Relaxed structures: Pmmn Cu3Al(001) on R-3m NaYS2(0001)

5 cells of Cu3Al(001) on 8 of NaYS2(0001), with [110] along [1-100]; the film is strained by +4.1% and −1.9% in the plane and −0.6% along its normal. The learned potential PET-MAD placed the film on the substrate, for up to three pairs of terminations. DFT then relaxed up to 6 Å on each side of the interface, with the rest of the substrate held and the rest of the film rigid, and the same atoms of each slab alone.

The interface (30 Al, 90 Cu, 24 Na, 48 S and 24 Y atoms), relaxed in r2SCAN+rVV10:
216
Lattice="-5.9381 -3.4283 0 7.9174 -13.7134 0 0 0 46.08" pbc="T T F"
Na 3.929 -13.73 6.674
Na 1.95 -10.302 6.674
Na -0.03 -6.873 6.674
Na -2.009 -3.445 6.674
S 3.943 -11.437 8.023
S 1.964 -8.008 8.023
S -0.016 -4.58 8.023
S -1.995 -1.152 8.023
S 1.988 -14.849 8.084
S 0.008 -11.421 8.084
S -1.971 -7.993 8.084
S -3.95 -4.564 8.084
Y 5.956 -12.562 9.536
Y 3.977 -9.134 9.536
Y 1.997 -5.706 9.536
Y 0.018 -2.277 9.536
Y 1.957 -12.583 9.602
Y -0.023 -9.155 9.602
Y -2.002 -5.727 9.602
Y -3.981 -2.298 9.602
S 3.979 -13.699 11.077
S 2 -10.271 11.077
S 5.915 -10.297 11.079
S 3.936 -6.869 11.079
S 0.021 -6.843 11.077
S -1.959 -3.414 11.077
S 1.956 -3.441 11.079
S -0.023 -0.012 11.079
Na 1.979 -14.856 12.854
Na 0 -11.428 12.854
Na 3.959 -11.428 12.854
Na -1.979 -7.999 12.854
Na 1.979 -8 12.854
Na -3.959 -4.571 12.854
Na 0 -4.571 12.854
Na -1.979 -1.143 12.854
S 1.979 -12.571 14.617
S 5.938 -12.571 14.617
S 0 -9.142 14.617
S 3.959 -9.142 14.617
S -1.979 -5.714 14.617
S 1.979 -5.714 14.617
S -3.959 -2.286 14.617
S 0 -2.286 14.617
Y 3.959 -13.713 16.132
Y 1.979 -10.285 16.132
Y 5.938 -10.285 16.132
Y 0 -6.857 16.132
Y 3.959 -6.857 16.132
Y -1.979 -3.428 16.132
Y 1.979 -3.428 16.132
Y 0 0 16.132
S 1.979 -14.856 17.647
S 0 -11.428 17.647
S 3.959 -11.428 17.647
S -1.979 -7.999 17.647
S 1.979 -8 17.647
S -3.959 -4.571 17.647
S 0 -4.571 17.647
S -1.979 -1.143 17.647
Na 1.979 -12.571 19.41
Na 5.938 -12.571 19.41
Na 0 -9.142 19.41
Na 3.959 -9.142 19.41
Na -1.979 -5.714 19.41
Na 1.979 -5.714 19.41
Na -3.959 -2.286 19.41
Na 0 -2.286 19.41
S 3.947 -13.711 21.138
S -5.911 -3.435 21.118
S 1.937 -10.261 21.241
S 5.92 -10.259 21.161
S -3.924 -6.878 21.203
S -1.957 -3.45 21.162
S 0.002 -6.878 21.273
S 3.939 -6.846 21.263
Y 1.958 -14.891 22.643
Y -1.948 -1.13 22.622
Y -0.044 -11.456 22.747
Y 3.971 -11.428 22.663
Y -3.957 -4.574 22.686
Y 0.028 -4.542 22.724
Y -2.004 -7.994 22.793
Y 1.996 -7.99 22.801
S 3.963 -15.994 24.14
S 5.954 -12.579 24.13
S 1.965 -12.642 24.151
S -1.987 -5.65 24.246
S 0.023 -2.228 24.164
S -0.019 -9.176 24.325
S 3.963 -9.198 24.296
S 1.977 -5.675 24.338
Na 3.993 -13.711 25.445
Na 1.972 -10.485 25.573
Na -0.05 -6.848 25.6
Na -1.928 -3.239 25.583
Cu 1.906 -5.15 27.68
Cu 0.34 -13.347 27.8
Cu 3.683 -9.536 27.785
Cu -1.475 -8.888 27.786
Cu 0.077 -0.681 27.799
Cu 5.471 -14.046 27.922
Cu 1.096 -9.193 27.903
Cu -0.699 -4.798 27.891
Cu -3.26 -4.48 27.887
Cu 2.856 -13.674 27.969
Al 3.766 -15.931 28.389
Al 4.561 -11.79 28.413
Al -0.572 -11.109 28.412
Cu 2.79 -7.342 28.449
Cu -2.365 -6.686 28.448
Al 0.998 -2.926 28.387
Cu 1.2 -15.58 28.471
Cu 1.99 -11.43 28.481
Cu -1.581 -2.573 28.498
Al 0.214 -6.998 28.558
Al -2.775 -8.722 29.927
Al 6.759 -14.211 30.004
Al 1.557 -13.512 30.017
Cu 4.951 -9.744 29.986
Al 2.4 -9.397 29.987
Cu -0.207 -9.069 30.039
Cu 0.628 -4.941 30.017
Al -1.971 -4.618 30.017
Cu -4.554 -4.267 30.005
Cu 4.169 -13.866 30.068
Cu 2.49 -15.74 30.734
Cu 5.837 -11.983 30.733
Cu 3.271 -11.631 30.732
Cu 0.693 -11.284 30.741
Cu 4.068 -7.513 30.732
Cu -3.653 -6.497 30.728
Cu -0.279 -2.727 30.734
Cu -2.868 -2.386 30.735
Cu 1.503 -7.182 30.755
Cu -1.087 -6.834 30.758
Cu 5.455 -14.034 32.215
Cu 2.874 -13.692 32.215
Cu 0.288 -13.348 32.201
Cu 3.673 -9.577 32.196
Cu 1.095 -9.234 32.209
Cu -1.485 -8.897 32.196
Cu 1.894 -5.116 32.195
Cu -0.675 -4.778 32.211
Cu -3.264 -4.438 32.202
Cu 0.116 -0.666 32.201
Al 3.768 -15.921 32.973
Cu 1.195 -15.577 32.961
Al 4.56 -11.807 32.973
Cu 1.986 -11.463 32.961
Al -0.586 -11.121 32.973
Cu 2.778 -7.349 32.961
Al 0.205 -7.007 32.973
Cu -2.368 -6.663 32.961
Al 0.997 -2.893 32.973
Cu -1.576 -2.549 32.961
Al 6.738 -14.207 34.429
Cu 4.164 -13.864 34.44
Al 1.592 -13.521 34.429
Cu 4.955 -9.75 34.44
Al 2.384 -9.408 34.429
Cu -0.191 -9.065 34.44
Al -2.763 -8.722 34.429
Cu 0.601 -4.951 34.44
Al -1.971 -4.608 34.429
Cu -4.546 -4.265 34.44
Cu 2.481 -15.747 35.153
Cu 5.848 -11.983 35.153
Cu 3.272 -11.633 35.153
Cu 0.702 -11.297 35.153
Cu 4.064 -7.519 35.153
Cu 1.493 -7.183 35.153
Cu -1.082 -6.834 35.153
Cu -3.653 -6.498 35.153
Cu -0.291 -2.72 35.153
Cu -2.861 -2.384 35.153
Cu 5.463 -14.039 36.63
Cu 2.869 -13.693 36.629
Cu 0.316 -13.353 36.63
Cu 3.661 -9.579 36.629
Cu 1.108 -9.239 36.63
Cu -1.485 -8.894 36.629
Cu 1.9 -5.125 36.63
Cu -0.694 -4.78 36.629
Cu -3.246 -4.44 36.63
Cu 0.098 -0.666 36.629
Al 3.769 -15.923 37.318
Cu 1.195 -15.582 37.306
Al 4.56 -11.809 37.318
Cu 1.987 -11.468 37.306
Al -0.586 -11.123 37.318
Cu 2.778 -7.354 37.306
Al 0.206 -7.009 37.318
Cu -2.368 -6.668 37.306
Al 0.997 -2.895 37.318
Cu -1.576 -2.554 37.306
Al 6.743 -14.212 38.939
Cu 4.167 -13.87 38.855
Al 1.597 -13.527 38.939
Cu 4.959 -9.756 38.855
Al 2.388 -9.413 38.939
Cu -0.187 -9.071 38.855
Al -2.758 -8.727 38.939
Cu 0.604 -4.957 38.855
Al -1.966 -4.613 38.939
Cu -4.542 -4.271 38.855
Cu 2.492 -15.765 39.441
Cu 5.841 -11.977 39.438
Cu 3.284 -11.651 39.441
Cu 0.695 -11.292 39.438
Cu 4.075 -7.537 39.441
Cu 1.486 -7.178 39.438
Cu -1.071 -6.851 39.441
Cu -3.66 -6.492 39.438
Cu -0.279 -2.737 39.441
Cu -2.868 -2.378 39.438

The strained slab of Pmmn Cu3Al(001) alone (30 Al and 90 Cu atoms), relaxed in r2SCAN+rVV10:
120
Lattice="-5.9381 -3.4283 0 7.9174 -13.7134 0 0 0 25.6" pbc="T T F"
Cu 5.467 -14.045 6.98
Cu 2.861 -13.687 6.98
Cu 0.321 -13.359 6.98
Cu 3.652 -9.573 6.98
Cu 1.112 -9.245 6.98
Cu -1.494 -8.888 6.98
Cu 1.904 -5.131 6.98
Cu -0.702 -4.774 6.98
Cu -3.242 -4.446 6.98
Cu 0.09 -0.66 6.98
Al 3.768 -15.923 7.522
Al 4.56 -11.809 7.522
Al -0.586 -11.123 7.522
Al 0.206 -7.009 7.522
Al 0.997 -2.896 7.522
Cu 1.195 -15.58 7.573
Cu 1.987 -11.466 7.574
Cu 2.779 -7.352 7.574
Cu -2.368 -6.667 7.574
Cu -1.576 -2.553 7.574
Al 6.737 -14.208 9.113
Cu 4.164 -13.865 9.136
Al 1.59 -13.523 9.113
Cu 4.955 -9.751 9.136
Al 2.382 -9.409 9.113
Cu -0.191 -9.066 9.136
Al -2.764 -8.723 9.114
Cu 0.601 -4.952 9.136
Al -1.973 -4.609 9.113
Cu -4.546 -4.266 9.136
Cu 2.486 -15.748 9.837
Cu 5.841 -11.982 9.837
Cu 3.278 -11.634 9.837
Cu 0.695 -11.296 9.837
Cu 4.07 -7.52 9.837
Cu 1.487 -7.183 9.837
Cu -1.077 -6.835 9.837
Cu -3.66 -6.497 9.837
Cu -0.285 -2.721 9.837
Cu -2.868 -2.383 9.837
Cu 5.447 -14.035 11.312
Cu 2.881 -13.695 11.312
Cu 0.301 -13.349 11.312
Cu 3.673 -9.581 11.312
Cu 1.092 -9.235 11.312
Cu -1.473 -8.896 11.312
Cu 1.884 -5.121 11.312
Cu -0.682 -4.782 11.312
Cu -3.263 -4.435 11.312
Cu 0.11 -0.668 11.312
Al 3.768 -15.922 12.073
Cu 1.195 -15.578 12.061
Al 4.56 -11.808 12.073
Cu 1.986 -11.464 12.061
Al -0.587 -11.123 12.073
Cu 2.778 -7.35 12.061
Al 0.205 -7.009 12.073
Cu -2.368 -6.665 12.061
Al 0.997 -2.895 12.073
Cu -1.577 -2.551 12.061
Al 6.738 -14.209 13.529
Cu 4.163 -13.866 13.54
Al 1.592 -13.523 13.529
Cu 4.955 -9.752 13.54
Al 2.384 -9.409 13.529
Cu -0.191 -9.066 13.54
Al -2.763 -8.723 13.529
Cu 0.601 -4.952 13.54
Al -1.971 -4.609 13.529
Cu -4.546 -4.267 13.54
Cu 2.48 -15.749 14.253
Cu 5.848 -11.984 14.253
Cu 3.272 -11.635 14.253
Cu 0.701 -11.299 14.253
Cu 4.064 -7.521 14.253
Cu 1.493 -7.185 14.253
Cu -1.083 -6.835 14.253
Cu -3.653 -6.499 14.253
Cu -0.291 -2.721 14.253
Cu -2.861 -2.385 14.253
Cu 5.463 -14.041 15.73
Cu 2.869 -13.695 15.729
Cu 0.316 -13.355 15.73
Cu 3.661 -9.581 15.729
Cu 1.108 -9.241 15.73
Cu -1.485 -8.895 15.729
Cu 1.9 -5.127 15.73
Cu -0.694 -4.781 15.729
Cu -3.247 -4.441 15.73
Cu 0.098 -0.667 15.729
Al 3.768 -15.924 16.418
Cu 1.195 -15.583 16.406
Al 4.56 -11.81 16.418
Cu 1.986 -11.469 16.406
Al -0.586 -11.124 16.418
Cu 2.778 -7.355 16.406
Al 0.205 -7.01 16.418
Cu -2.368 -6.669 16.406
Al 0.997 -2.896 16.418
Cu -1.576 -2.555 16.406
Al 6.743 -14.214 18.039
Cu 4.167 -13.872 17.955
Al 1.596 -13.528 18.039
Cu 4.959 -9.758 17.955
Al 2.388 -9.414 18.039
Cu -0.187 -9.072 17.955
Al -2.758 -8.729 18.039
Cu 0.604 -4.958 17.955
Al -1.967 -4.615 18.039
Cu -4.542 -4.273 17.955
Cu 2.492 -15.767 18.542
Cu 5.841 -11.979 18.538
Cu 3.283 -11.653 18.542
Cu 0.694 -11.293 18.538
Cu 4.075 -7.539 18.542
Cu 1.486 -7.179 18.538
Cu -1.071 -6.853 18.542
Cu -3.66 -6.493 18.538
Cu -0.279 -2.739 18.542
Cu -2.869 -2.379 18.538

The interface (30 Al, 90 Cu, 24 Na, 48 S and 24 Y atoms), relaxed in r2SCAN+rVV10:
216
Lattice="-5.9381 -3.4283 0 7.9174 -13.7134 0 0 0 46.08" pbc="T T F"
Na 3.929 -13.73 6.613
Na 1.95 -10.302 6.613
Na -0.03 -6.873 6.613
Na -2.009 -3.445 6.613
S 1.988 -14.849 8.023
S 0.008 -11.421 8.023
S 3.943 -11.437 7.962
S -1.971 -7.993 8.023
S 1.964 -8.008 7.962
S -3.95 -4.564 8.023
S -0.016 -4.58 7.962
S -1.995 -1.152 7.962
Y 1.957 -12.583 9.541
Y 5.956 -12.562 9.475
Y -0.023 -9.155 9.541
Y 3.977 -9.134 9.475
Y -2.002 -5.727 9.541
Y 1.997 -5.706 9.475
Y -3.981 -2.298 9.541
Y 0.018 -2.277 9.475
S 3.979 -13.699 11.016
S 2 -10.271 11.016
S 5.915 -10.297 11.018
S 3.936 -6.869 11.018
S 0.021 -6.843 11.016
S -1.959 -3.414 11.016
S 1.956 -3.441 11.018
S -0.023 -0.012 11.018
Na 1.979 -14.856 12.794
Na 0 -11.428 12.794
Na 3.959 -11.428 12.794
Na -1.979 -7.999 12.794
Na 1.979 -8 12.794
Na -3.959 -4.571 12.794
Na 0 -4.571 12.794
Na -1.979 -1.143 12.794
S 1.979 -12.571 14.556
S 5.938 -12.571 14.556
S 0 -9.142 14.556
S 3.959 -9.142 14.556
S -1.979 -5.714 14.556
S 1.979 -5.714 14.556
S -3.959 -2.286 14.556
S 0 -2.286 14.556
Y 3.959 -13.713 16.071
Y 1.979 -10.285 16.071
Y 5.938 -10.285 16.071
Y 0 -6.857 16.071
Y 3.959 -6.857 16.071
Y -1.979 -3.428 16.071
Y 1.979 -3.428 16.071
Y 0 0 16.071
S 1.979 -14.856 17.587
S 0 -11.428 17.587
S 3.959 -11.428 17.587
S -1.979 -7.999 17.587
S 1.979 -8 17.587
S -3.959 -4.571 17.587
S 0 -4.571 17.587
S -1.979 -1.143 17.587
Na 1.979 -12.571 19.349
Na 5.938 -12.571 19.349
Na 0 -9.142 19.349
Na 3.959 -9.142 19.349
Na -1.979 -5.714 19.349
Na 1.979 -5.714 19.349
Na -3.959 -2.286 19.349
Na 0 -2.286 19.349
S -5.905 -3.437 21.042
S 3.942 -13.693 21.067
S 5.896 -10.248 21.115
S -3.929 -6.872 21.145
S -1.96 -3.459 21.097
S 1.92 -10.275 21.205
S -0.003 -6.875 21.207
S 3.937 -6.859 21.216
Y -1.949 -1.13 22.532
Y 1.956 -14.887 22.557
Y 3.956 -11.43 22.629
Y -3.958 -4.578 22.634
Y -0.065 -11.463 22.715
Y -2.007 -7.983 22.732
Y 1.978 -7.99 22.744
Y 0.023 -4.542 22.675
S 3.95 -15.98 24.042
S 5.974 -12.579 24.045
S 1.967 -12.668 24.113
S 0.001 -2.219 24.104
S 1.981 -5.677 24.243
S -1.973 -5.647 24.219
S -0.047 -9.159 24.264
S 3.908 -9.216 24.303
Na 4.076 -13.716 25.374
Na -2.009 -3.186 25.515
Na 1.791 -10.555 25.562
Na 0.045 -6.843 25.62
Al 3.541 -9.391 27.736
Al -1.668 -8.829 27.779
Cu 1.691 -5.031 27.827
Al -0.098 -0.576 27.768
Cu 0.129 -13.235 27.89
Cu 0.918 -9.098 27.927
Al -0.877 -4.706 27.927
Cu -3.454 -4.364 27.937
Cu 5.252 -13.939 27.991
Al 2.652 -13.581 27.957
Cu 3.562 -15.828 28.463
Cu 6.946 -12.063 28.493
Cu 4.342 -11.673 28.473
Cu 1.824 -11.321 28.508
Cu -0.763 -11.001 28.496
Cu 2.602 -7.239 28.489
Cu -0.009 -6.914 28.535
Cu -2.546 -6.603 28.488
Cu 0.797 -2.796 28.488
Cu -1.746 -2.465 28.497
Cu 6.568 -14.107 30.035
Cu 1.374 -13.408 30.05
Cu 4.752 -9.643 29.992
Cu 2.216 -9.293 30.011
Cu -0.397 -8.961 30.023
Cu 2.983 -5.191 29.988
Cu 0.436 -4.848 30.028
Cu -2.168 -4.516 30.05
Cu -4.756 -4.163 30.008
Cu 3.964 -13.756 30.07
Cu 2.292 -15.64 30.722
Al 5.647 -11.875 30.712
Cu 3.076 -11.529 30.731
Al 0.505 -11.178 30.727
Cu 3.875 -7.414 30.728
Al 1.308 -7.079 30.73
Cu -1.271 -6.733 30.739
Al -3.844 -6.391 30.72
Cu -0.483 -2.628 30.728
Al -3.057 -2.277 30.712
Cu 5.262 -13.932 32.229
Al 2.677 -13.588 32.233
Cu 0.099 -13.246 32.218
Al 3.477 -9.473 32.212
Cu 0.904 -9.131 32.223
Al -1.676 -8.79 32.211
Cu 1.701 -5.017 32.22
Al -0.872 -4.676 32.226
Cu -3.454 -4.332 32.219
Al -0.082 -0.561 32.219
Cu 3.573 -15.813 32.973
Cu 6.942 -12.05 32.973
Cu 4.365 -11.699 32.973
Cu 1.795 -11.364 32.973
Cu -0.782 -11.013 32.973
Cu 2.587 -7.25 32.973
Cu 0.01 -6.899 32.973
Cu -2.559 -6.564 32.973
Cu 0.802 -2.785 32.973
Cu -1.768 -2.45 32.973
Cu 6.542 -14.099 34.421
Cu 3.973 -13.763 34.42
Cu 1.396 -13.413 34.421
Cu 4.765 -9.649 34.42
Cu 2.188 -9.299 34.421
Cu -0.381 -8.963 34.42
Cu 2.979 -5.185 34.421
Cu 0.41 -4.849 34.42
Cu -2.167 -4.499 34.421
Cu -4.736 -4.163 34.42
Cu 2.287 -15.646 35.138
Al 5.652 -11.874 35.133
Cu 3.079 -11.532 35.138
Al 0.506 -11.188 35.133
Cu 3.871 -7.418 35.138
Al 1.298 -7.074 35.133
Cu -1.275 -6.732 35.138
Al -3.849 -6.388 35.133
Cu -0.484 -2.618 35.138
Al -3.057 -2.274 35.133
Cu 5.257 -13.933 36.642
Al 2.684 -13.59 36.625
Cu 0.11 -13.248 36.642
Al 3.475 -9.476 36.625
Cu 0.902 -9.134 36.642
Al -1.671 -8.79 36.625
Cu 1.694 -5.02 36.642
Al -0.879 -4.676 36.625
Cu -3.453 -4.334 36.642
Al -0.087 -0.562 36.625
Cu 3.576 -15.819 37.31
Cu 6.939 -12.049 37.309
Cu 4.367 -11.705 37.31
Cu 1.793 -11.363 37.309
Cu -0.779 -11.02 37.31
Cu 2.584 -7.249 37.309
Cu 0.013 -6.906 37.31
Cu -2.562 -6.563 37.309
Cu 0.805 -2.792 37.31
Cu -1.77 -2.449 37.309
Cu 6.547 -14.106 38.857
Cu 3.969 -13.762 38.854
Cu 1.401 -13.42 38.857
Cu 4.761 -9.648 38.854
Cu 2.193 -9.306 38.857
Cu -0.386 -8.963 38.854
Cu 2.984 -5.192 38.857
Cu 0.406 -4.849 38.854
Cu -2.162 -4.506 38.857
Cu -4.74 -4.163 38.854
Cu 2.287 -15.649 39.43
Cu 3.079 -11.535 39.43
Cu 3.871 -7.421 39.43
Cu -1.276 -6.735 39.43
Cu -0.484 -2.621 39.43
Al 5.653 -11.876 39.482
Al 0.506 -11.19 39.482
Al 1.298 -7.076 39.482
Al -3.848 -6.391 39.482
Al -3.057 -2.277 39.482

The strained slab of Pmmn Cu3Al(001) alone (30 Al and 90 Cu atoms), relaxed in r2SCAN+rVV10:
120
Lattice="-5.9381 -3.4283 0 7.9174 -13.7134 0 0 0 25.6" pbc="T T F"
Cu 5.252 -13.93 7.038
Al 2.679 -13.587 6.965
Cu 0.106 -13.244 7.038
Al 3.471 -9.473 6.965
Cu 0.897 -9.13 7.038
Al -1.676 -8.787 6.965
Cu 1.689 -5.016 7.038
Al -0.884 -4.673 6.965
Cu -3.457 -4.331 7.038
Al -0.092 -0.559 6.965
Cu 3.559 -15.811 7.597
Cu 6.946 -12.049 7.598
Cu 4.35 -11.697 7.597
Cu 1.8 -11.363 7.598
Cu -0.796 -11.011 7.597
Cu 2.591 -7.249 7.598
Cu -0.004 -6.897 7.597
Cu -2.555 -6.563 7.598
Cu 0.787 -2.783 7.597
Cu -1.763 -2.449 7.598
Cu 6.542 -14.101 9.14
Cu 3.962 -13.758 9.14
Cu 1.396 -13.416 9.14
Cu 4.754 -9.644 9.14
Cu 2.188 -9.302 9.14
Cu -0.393 -8.958 9.14
Cu 2.98 -5.188 9.14
Cu 0.399 -4.844 9.14
Cu -2.167 -4.502 9.14
Cu -4.747 -4.159 9.14
Cu 2.283 -15.644 9.831
Al 5.648 -11.873 9.825
Cu 3.075 -11.53 9.831
Al 0.502 -11.187 9.825
Cu 3.867 -7.416 9.831
Al 1.293 -7.073 9.825
Cu -1.28 -6.73 9.831
Al -3.853 -6.387 9.825
Cu -0.488 -2.616 9.831
Al -3.061 -2.273 9.825
Cu 5.252 -13.929 11.328
Al 2.679 -13.587 11.328
Cu 0.106 -13.244 11.328
Al 3.471 -9.473 11.328
Cu 0.898 -9.13 11.328
Al -1.675 -8.787 11.328
Cu 1.69 -5.016 11.328
Al -0.884 -4.673 11.328
Cu -3.457 -4.33 11.328
Al -0.092 -0.559 11.328
Cu 3.568 -15.811 12.075
Cu 6.937 -12.047 12.075
Cu 4.36 -11.697 12.075
Cu 1.791 -11.362 12.075
Cu -0.786 -11.011 12.075
Cu 2.582 -7.248 12.075
Cu 0.005 -6.897 12.075
Cu -2.564 -6.562 12.075
Cu 0.797 -2.784 12.075
Cu -1.772 -2.448 12.075
Cu 6.537 -14.097 13.523
Cu 3.968 -13.761 13.523
Cu 1.391 -13.411 13.523
Cu 4.76 -9.647 13.523
Cu 2.183 -9.297 13.523
Cu -0.386 -8.961 13.523
Cu 2.974 -5.183 13.523
Cu 0.406 -4.847 13.523
Cu -2.172 -4.497 13.523
Cu -4.741 -4.161 13.523
Cu 2.283 -15.644 14.24
Al 5.648 -11.872 14.235
Cu 3.074 -11.53 14.24
Al 0.501 -11.186 14.235
Cu 3.866 -7.416 14.24
Al 1.293 -7.072 14.235
Cu -1.28 -6.73 14.24
Al -3.853 -6.386 14.235
Cu -0.489 -2.616 14.24
Al -3.062 -2.272 14.235
Cu 5.252 -13.931 15.744
Al 2.679 -13.588 15.727
Cu 0.106 -13.246 15.744
Al 3.471 -9.474 15.727
Cu 0.897 -9.132 15.744
Al -1.676 -8.788 15.727
Cu 1.689 -5.018 15.744
Al -0.884 -4.674 15.727
Cu -3.457 -4.332 15.744
Al -0.092 -0.56 15.727
Cu 3.571 -15.817 16.412
Cu 6.934 -12.047 16.411
Cu 4.363 -11.703 16.412
Cu 1.788 -11.361 16.411
Cu -0.784 -11.018 16.412
Cu 2.579 -7.247 16.411
Cu 0.008 -6.904 16.412
Cu -2.567 -6.561 16.411
Cu 0.8 -2.79 16.412
Cu -1.775 -2.447 16.411
Cu 6.542 -14.104 17.959
Cu 3.964 -13.761 17.956
Cu 1.396 -13.418 17.959
Cu 4.756 -9.646 17.956
Cu 2.188 -9.304 17.959
Cu -0.39 -8.961 17.956
Cu 2.98 -5.19 17.959
Cu 0.401 -4.847 17.956
Cu -2.167 -4.504 17.959
Cu -4.745 -4.161 17.956
Cu 2.282 -15.647 18.532
Cu 3.074 -11.533 18.532
Cu 3.866 -7.419 18.532
Cu -1.28 -6.733 18.532
Cu -0.489 -2.619 18.532
Al 5.648 -11.874 18.584
Al 0.501 -11.188 18.584
Al 1.293 -7.074 18.584
Al -3.853 -6.389 18.584
Al -3.062 -2.275 18.584
